Relaxed structures from a DFT study of interstitial C at the Lomer edge dislocation in Si (Fd-3m)

They can include metastable forms and reference structures, such as a clean host or a free molecule. Learned potentials proposed many of the starting structures, and made any amorphous part.

The defect in the dipole's cell (CSi560), relaxed in r2SCAN:
561
Lattice="19.118 -19.3038 -1.9265 19.1181 19.3038 1.9234 0 0 15.3992" pbc="T T T"
Si 29.312 -4.534 -0.182
Si 19.193 -17.251 -0.001
Si 21.211 -15.872 0
Si 17.397 -15.828 0.004
Si 23.457 -11.753 0.007
Si 15.896 -11.672 -0.001
Si 19.631 -11.734 -0.002
Si 12.128 -11.543 -0.001
Si 25.436 -10.404 0.017
Si 10.194 -10.283 -0.001
Si 14.053 -10.284 -0.001
Si 17.786 -10.313 -0.001
Si 21.555 -10.344 -0.001
Si 8.271 -6.469 -0.001
Si 12.116 -6.469 -0.002
Si 15.83 -6.306 -0.002
Si 19.536 -6.191 -0.003
Si 23.405 -6.165 -0.006
Si 27.361 -6.035 -0.039
Si 31.264 -6.035 -0.038
Si 10.193 -5.238 -0.001
Si 6.488 -5.021 -0.001
Si 13.9 -5.021 -0.002
Si 17.583 -4.814 -0.003
Si 21.402 -4.805 -0.004
Si 25.299 -4.738 -0.012
Si 33.326 -4.739 -0.012
Si 9.003 -1.247 -0.001
Si 11.385 -1.247 -0.001
Si 5.407 -0.768 0
Si 14.98 -0.767 -0.002
Si 1.535 -0.71 -0.001
Si 18.853 -0.71 -0.002
Si 22.727 -0.665 -0.004
Si 35.898 -0.664 -0.005
Si 26.62 -0.489 0.018
Si 32.005 -0.489 0.018
Si 18.84 -18.595 1.923
Si 17.586 -14.471 1.924
Si 21.389 -14.503 1.926
Si 19.537 -13.099 1.924
Si 23.39 -13.148 1.93
Si 15.829 -12.983 1.924
Si 10.194 -9.004 1.924
Si 14.053 -9.001 1.923
Si 17.787 -8.978 1.923
Si 21.558 -8.951 1.922
Si 25.455 -8.932 1.918
Si 29.312 -8.932 1.918
Si 8.26 -7.742 1.924
Si 12.127 -7.742 1.924
Si 15.898 -7.617 1.923
Si 19.633 -7.558 1.922
Si 23.477 -7.565 1.921
Si 27.386 -7.474 1.909
Si 10.193 -3.993 1.924
Si 6.581 -3.721 1.924
Si 13.807 -3.721 1.923
Si 17.394 -3.459 1.922
Si 21.223 -3.435 1.921
Si 25.173 -3.34 1.917
Si 33.451 -3.34 1.917
Si 29.313 -3.099 1.852
Si 8.505 -2.479 1.923
Si 11.883 -2.48 1.924
Si 4.982 -2.1 1.924
Si 15.405 -2.1 1.923
Si 19.204 -2.054 1.922
Si 23.064 -2.019 1.92
Si 35.56 -2.019 1.919
Si 27.055 -1.876 1.909
Si 31.57 -1.877 1.909
Si 7.936 1.887 1.925
Si 12.451 1.887 1.925
Si 3.933 2.016 1.925
Si 16.455 2.016 1.925
Si 20.313 2.053 1.924
Si 24.093 2.12 1.935
Si 34.531 2.121 1.933
Si 27.625 2.499 1.925
Si 30.999 2.498 1.926
Si 10.193 3.097 1.926
Si 6.039 3.333 1.926
Si 14.347 3.332 1.927
Si 18.295 3.432 1.926
Si 22.109 3.475 1.929
Si 25.698 3.735 1.925
Si 32.925 3.735 1.924
Si 29.312 4.013 1.928
Si 8.252 7.458 1.931
Si 12.136 7.458 1.931
Si 16.049 7.549 1.934
Si 19.875 7.57 1.924
Si 23.61 7.632 1.923
Si 27.378 7.76 1.923
Si 10.194 8.889 1.941
Si 14.07 8.899 1.945
Si 17.951 8.959 1.925
Si 21.72 8.991 1.923
Si 25.452 9.019 1.923
Si 23.676 12.998 1.922
Si 16.102 13.139 1.921
Si 19.969 13.112 1.923
Si 18.104 14.5 1.921
Si 21.922 14.489 1.923
Si 19.191 -17.253 3.848
Si 21.207 -15.876 3.847
Si 17.396 -15.828 3.843
Si 15.897 -11.671 3.848
Si 19.633 -11.732 3.848
Si 23.471 -11.734 3.847
Si 12.128 -11.543 3.849
Si 25.454 -10.367 3.847
Si 10.194 -10.283 3.849
Si 14.054 -10.284 3.848
Si 17.787 -10.313 3.848
Si 21.557 -10.341 3.847
Si 8.271 -6.469 3.849
Si 12.116 -6.469 3.849
Si 15.83 -6.306 3.848
Si 19.536 -6.191 3.848
Si 23.406 -6.163 3.847
Si 27.359 -6.031 3.847
Si 31.266 -6.031 3.847
Si 10.193 -5.238 3.849
Si 6.488 -5.021 3.849
Si 13.9 -5.021 3.849
Si 17.583 -4.814 3.848
Si 21.402 -4.804 3.847
Si 25.297 -4.734 3.847
Si 33.327 -4.735 3.847
Si 29.312 -4.555 3.849
Si 9.003 -1.247 3.849
Si 11.385 -1.248 3.849
Si 5.405 -0.769 3.849
Si 14.981 -0.768 3.848
Si 1.532 -0.711 3.849
Si 18.856 -0.711 3.848
Si 22.732 -0.668 3.848
Si 35.893 -0.667 3.847
Si 26.675 -0.54 3.848
Si 31.95 -0.539 3.848
Si 7.541 0.538 3.849
Si 12.845 0.538 3.849
Si 3.597 0.662 3.849
Si 16.79 0.663 3.848
Si 20.666 0.709 3.847
Si 24.533 0.774 3.848
Si 34.093 0.775 3.847
Si 28.121 1.26 3.847
Si 30.503 1.259 3.848
Si 21.919 4.833 3.849
Si 25.607 5.037 3.848
Si 33.017 5.038 3.847
Si 29.312 5.262 3.848
Si 19.969 6.206 3.849
Si 23.677 6.32 3.848
Si 27.388 6.488 3.848
Si 31.236 6.489 3.847
Si 21.718 10.327 3.848
Si 25.452 10.302 3.848
Si 14.051 10.371 3.845
Si 17.948 10.352 3.849
Si 16.029 11.738 3.848
Si 19.872 11.746 3.848
Si 23.608 11.687 3.848
Si 12.12 11.83 3.836
Si 22.112 15.844 3.848
Si 18.283 15.869 3.847
Si 20.302 17.25 3.847
Si 10.194 4.558 3.852
Si 6.165 4.729 3.852
Si 14.223 4.729 3.852
Si 18.117 4.801 3.853
Si 8.229 6.018 3.855
Si 12.158 6.018 3.856
Si 16.116 6.154 3.857
Si 18.843 -18.595 5.774
Si 17.583 -14.475 5.769
Si 21.388 -14.503 5.768
Si 19.535 -13.101 5.77
Si 23.389 -13.149 5.763
Si 15.828 -12.984 5.772
Si 10.194 -9.004 5.774
Si 14.053 -9.002 5.774
Si 17.787 -8.978 5.773
Si 21.557 -8.951 5.772
Si 25.455 -8.933 5.775
Si 29.312 -8.932 5.775
Si 8.26 -7.743 5.774
Si 12.127 -7.742 5.774
Si 15.897 -7.617 5.774
Si 19.633 -7.558 5.773
Si 23.476 -7.566 5.773
Si 27.386 -7.475 5.783
Si 10.193 -3.994 5.774
Si 6.581 -3.722 5.774
Si 13.807 -3.722 5.773
Si 17.394 -3.459 5.773
Si 21.223 -3.435 5.773
Si 25.173 -3.34 5.777
Si 33.451 -3.341 5.778
Si 29.312 -3.1 5.848
Si 8.505 -2.48 5.773
Si 11.883 -2.48 5.774
Si 4.982 -2.101 5.774
Si 15.405 -2.1 5.773
Si 19.204 -2.054 5.773
Si 23.064 -2.019 5.775
Si 35.559 -2.019 5.774
Si 27.055 -1.877 5.787
Si 31.569 -1.877 5.788
Si 7.936 1.886 5.774
Si 12.452 1.886 5.773
Si 3.932 2.014 5.774
Si 16.457 2.015 5.773
Si 20.315 2.05 5.773
Si 24.093 2.12 5.762
Si 34.531 2.12 5.761
Si 27.625 2.498 5.769
Si 30.999 2.498 5.77
Si 10.193 3.095 5.773
Si 6.038 3.33 5.773
Si 14.349 3.33 5.774
Si 18.299 3.428 5.773
Si 22.11 3.475 5.768
Si 25.699 3.735 5.771
Si 32.925 3.735 5.77
Si 29.312 4.013 5.767
Si 8.257 7.477 5.773
Si 12.13 7.477 5.773
Si 16.034 7.569 5.773
Si 19.873 7.571 5.774
Si 23.609 7.633 5.772
Si 27.377 7.761 5.773
Si 10.194 8.923 5.773
Si 14.051 8.937 5.773
Si 17.948 8.962 5.774
Si 21.718 8.992 5.773
Si 25.452 9.02 5.773
Si 23.676 12.998 5.773
Si 16.101 13.141 5.774
Si 19.969 13.112 5.773
Si 18.104 14.5 5.773
Si 21.922 14.489 5.773
Si 19.195 -17.249 7.697
Si 21.212 -15.871 7.695
Si 17.398 -15.826 7.695
Si 23.456 -11.755 7.686
Si 15.895 -11.673 7.698
Si 19.63 -11.735 7.696
Si 12.127 -11.546 7.698
Si 25.435 -10.406 7.675
Si 10.194 -10.284 7.698
Si 14.052 -10.286 7.698
Si 17.785 -10.314 7.698
Si 21.554 -10.346 7.695
Si 8.271 -6.47 7.699
Si 12.116 -6.469 7.699
Si 15.829 -6.306 7.699
Si 19.536 -6.192 7.698
Si 23.405 -6.165 7.7
Si 27.359 -6.037 7.732
Si 31.265 -6.037 7.732
Si 10.193 -5.238 7.699
Si 6.488 -5.022 7.699
Si 13.9 -5.022 7.699
Si 17.583 -4.814 7.698
Si 21.402 -4.805 7.699
Si 25.298 -4.739 7.706
Si 33.326 -4.739 7.707
Si 9.003 -1.247 7.698
Si 11.384 -1.248 7.699
Si 5.406 -0.769 7.699
Si 14.98 -0.768 7.698
Si 1.534 -0.711 7.7
Si 18.854 -0.711 7.698
Si 22.728 -0.666 7.7
Si 35.897 -0.665 7.698
Si 26.62 -0.49 7.678
Si 32.003 -0.49 7.679
Si 7.542 0.538 7.698
Si 12.845 0.538 7.698
Si 3.598 0.663 7.699
Si 16.789 0.663 7.698
Si 20.663 0.708 7.699
Si 24.506 0.802 7.686
Si 34.118 0.801 7.685
Si 28.119 1.265 7.692
Si 30.505 1.265 7.693
Si 10.194 4.558 7.694
Si 6.164 4.729 7.694
Si 14.223 4.729 7.695
Si 18.118 4.801 7.693
Si 21.924 4.828 7.695
Si 25.607 5.036 7.696
Si 33.017 5.036 7.695
Si 29.312 5.256 7.693
Si 8.229 6.018 7.691
Si 12.158 6.018 7.691
Si 16.116 6.154 7.689
Si 19.972 6.202 7.696
Si 23.677 6.32 7.696
Si 27.389 6.485 7.696
Si 31.235 6.486 7.695
Si 21.718 10.326 7.698
Si 25.453 10.301 7.698
Si 14.051 10.371 7.702
Si 17.948 10.352 7.699
Si 16.029 11.738 7.7
Si 19.872 11.745 7.699
Si 23.608 11.686 7.698
Si 12.12 11.829 7.71
Si 22.111 15.844 7.698
Si 18.283 15.869 7.699
Si 20.301 17.25 7.698
Si 29.312 -4.539 7.881
Si 18.846 -18.591 9.623
Si 17.584 -14.474 9.622
Si 21.389 -14.503 9.621
Si 19.535 -13.101 9.622
Si 23.39 -13.149 9.618
Si 15.828 -12.985 9.623
Si 10.194 -9.006 9.624
Si 14.052 -9.004 9.623
Si 17.785 -8.98 9.623
Si 21.552 -8.956 9.622
Si 25.414 -8.998 9.601
Si 29.312 -8.995 9.611
Si 8.26 -7.744 9.624
Si 12.127 -7.743 9.623
Si 15.896 -7.618 9.623
Si 19.63 -7.56 9.622
Si 23.473 -7.575 9.62
Si 27.346 -7.6 9.571
Si 10.193 -3.993 9.624
Si 6.581 -3.721 9.624
Si 13.807 -3.721 9.623
Si 17.395 -3.459 9.623
Si 21.227 -3.433 9.624
Si 25.191 -3.331 9.622
Si 33.433 -3.33 9.623
Si 8.504 -2.479 9.623
Si 11.883 -2.48 9.624
Si 4.982 -2.1 9.624
Si 15.405 -2.1 9.623
Si 19.205 -2.053 9.624
Si 23.071 -2.019 9.628
Si 35.554 -2.019 9.627
Si 27.019 -1.799 9.603
Si 31.605 -1.799 9.603
Si 7.936 1.888 9.622
Si 12.451 1.887 9.622
Si 3.933 2.016 9.623
Si 16.454 2.017 9.622
Si 20.311 2.055 9.621
Si 24.091 2.125 9.619
Si 34.533 2.126 9.617
Si 27.626 2.5 9.619
Si 30.998 2.499 9.619
Si 10.193 3.098 9.62
Si 6.04 3.333 9.62
Si 14.347 3.333 9.621
Si 18.294 3.433 9.621
Si 22.108 3.477 9.621
Si 25.7 3.737 9.621
Si 32.924 3.737 9.62
Si 29.312 4.015 9.619
Si 8.251 7.457 9.615
Si 12.136 7.457 9.615
Si 16.049 7.549 9.613
Si 19.876 7.568 9.622
Si 23.61 7.631 9.622
Si 27.379 7.757 9.622
Si 10.194 8.889 9.605
Si 14.07 8.898 9.602
Si 17.952 8.957 9.621
Si 21.72 8.99 9.622
Si 25.454 9.017 9.622
Si 23.676 12.998 9.623
Si 16.101 13.138 9.627
Si 19.969 13.112 9.624
Si 18.104 14.499 9.625
Si 21.922 14.489 9.623
Si 29.312 -2.829 9.818
Si 19.195 -17.248 11.548
Si 21.212 -15.871 11.547
Si 17.398 -15.826 11.549
Si 23.458 -11.754 11.547
Si 15.895 -11.673 11.548
Si 19.629 -11.737 11.548
Si 12.127 -11.547 11.549
Si 25.438 -10.405 11.546
Si 10.194 -10.285 11.549
Si 14.052 -10.286 11.548
Si 17.785 -10.315 11.548
Si 21.553 -10.348 11.547
Si 8.271 -6.469 11.549
Si 12.116 -6.469 11.548
Si 15.83 -6.306 11.548
Si 27.237 -6.268 11.542
Si 31.387 -6.266 11.545
Si 19.538 -6.193 11.547
Si 23.413 -6.166 11.547
Si 10.193 -5.238 11.549
Si 29.311 -5.162 11.539
Si 6.487 -5.021 11.549
Si 13.9 -5.021 11.548
Si 17.584 -4.814 11.547
Si 21.405 -4.807 11.547
Si 25.316 -4.743 11.546
Si 33.309 -4.742 11.547
Si 9.003 -1.246 11.548
Si 11.384 -1.247 11.548
Si 5.407 -0.768 11.549
Si 14.979 -0.767 11.547
Si 1.535 -0.709 11.549
Si 18.853 -0.709 11.547
Si 22.726 -0.66 11.547
Si 35.899 -0.659 11.546
Si 26.621 -0.484 11.548
Si 32.005 -0.483 11.547
Si 7.543 0.54 11.548
Si 12.844 0.54 11.547
Si 3.6 0.665 11.548
Si 16.788 0.665 11.547
Si 20.66 0.713 11.547
Si 24.507 0.804 11.548
Si 34.118 0.805 11.546
Si 28.119 1.27 11.546
Si 30.505 1.27 11.547
Si 10.194 4.555 11.546
Si 6.164 4.727 11.546
Si 14.223 4.727 11.546
Si 18.117 4.801 11.546
Si 21.922 4.829 11.548
Si 25.607 5.035 11.547
Si 33.017 5.035 11.547
Si 29.312 5.255 11.547
Si 8.228 6.013 11.544
Si 12.159 6.013 11.544
Si 16.115 6.154 11.545
Si 19.971 6.202 11.547
Si 23.678 6.319 11.547
Si 27.39 6.484 11.547
Si 31.234 6.485 11.547
Si 14.091 10.307 11.528
Si 17.953 10.346 11.549
Si 21.72 10.324 11.548
Si 25.454 10.3 11.548
Si 12.158 11.706 11.5
Si 16.033 11.729 11.547
Si 19.874 11.743 11.548
Si 23.61 11.685 11.547
Si 22.111 15.845 11.548
Si 18.28 15.871 11.55
Si 20.301 17.251 11.548
C 29.305 -3.408 11.552
Si 29.312 -2.827 13.286
Si 18.844 -18.593 13.472
Si 17.583 -14.475 13.476
Si 21.389 -14.503 13.474
Si 19.534 -13.102 13.474
Si 23.39 -13.149 13.475
Si 15.828 -12.984 13.474
Si 10.194 -9.005 13.473
Si 14.052 -9.002 13.472
Si 17.785 -8.979 13.472
Si 21.553 -8.956 13.471
Si 25.416 -8.995 13.49
Si 29.312 -8.994 13.481
Si 8.26 -7.743 13.473
Si 12.127 -7.742 13.473
Si 15.897 -7.618 13.473
Si 19.631 -7.56 13.472
Si 23.473 -7.574 13.473
Si 27.349 -7.595 13.518
Si 10.193 -3.993 13.473
Si 6.581 -3.721 13.473
Si 13.807 -3.721 13.473
Si 17.395 -3.458 13.472
Si 21.227 -3.433 13.47
Si 25.193 -3.33 13.47
Si 33.433 -3.33 13.471
Si 8.504 -2.478 13.473
Si 11.883 -2.479 13.473
Si 4.982 -2.1 13.474
Si 15.405 -2.099 13.472
Si 19.205 -2.053 13.472
Si 23.071 -2.019 13.466
Si 35.554 -2.018 13.466
Si 27.02 -1.797 13.493
Si 31.605 -1.797 13.493
Si 7.936 1.888 13.473
Si 12.451 1.887 13.473
Si 3.933 2.016 13.474
Si 16.454 2.017 13.473
Si 20.311 2.055 13.473
Si 24.091 2.125 13.477
Si 34.534 2.126 13.476
Si 27.626 2.499 13.475
Si 30.998 2.499 13.475
Si 10.193 3.097 13.473
Si 6.04 3.333 13.473
Si 14.347 3.332 13.473
Si 18.294 3.433 13.473
Si 22.108 3.477 13.475
Si 25.7 3.737 13.474
Si 32.924 3.737 13.473
Si 29.312 4.015 13.475
Si 8.25 7.452 13.473
Si 12.137 7.452 13.473
Si 16.047 7.549 13.473
Si 19.877 7.566 13.474
Si 23.61 7.63 13.473
Si 27.379 7.757 13.473
Si 10.194 8.879 13.473
Si 14.067 8.899 13.473
Si 17.952 8.955 13.474
Si 21.72 8.989 13.473
Si 25.454 9.017 13.473
Si 23.676 12.998 13.472
Si 16.094 13.138 13.473
Si 19.967 13.111 13.473
Si 18.101 14.497 13.473
Si 21.921 14.489 13.473
Si 7.542 0.539 15.399
Si 12.844 0.539 15.398
Si 3.599 0.664 15.399
Si 16.788 0.665 15.398
Si 20.661 0.71 15.396
Si 24.506 0.802 15.41
Si 34.119 0.802 15.408
Si 28.119 1.266 15.401
Si 30.505 1.265 15.402
Si 10.194 4.555 15.4
Si 6.164 4.727 15.4
Si 14.223 4.727 15.4
Si 18.117 4.801 15.4
Si 21.924 4.828 15.401
Si 25.607 5.036 15.399
Si 33.017 5.036 15.398
Si 29.312 5.256 15.401
Si 8.229 6.013 15.402
Si 12.159 6.013 15.402
Si 16.115 6.154 15.402
Si 19.972 6.201 15.4
Si 23.677 6.32 15.398
Si 27.389 6.485 15.399
Si 31.235 6.485 15.398
Si 14.09 10.309 15.417
Si 17.952 10.348 15.397
Si 21.72 10.325 15.397
Si 25.453 10.301 15.397
Si 12.157 11.708 15.446
Si 16.033 11.73 15.399
Si 19.874 11.743 15.398
Si 23.609 11.686 15.397
Si 22.111 15.845 15.397
Si 18.28 15.872 15.396
Si 20.301 17.251 15.396
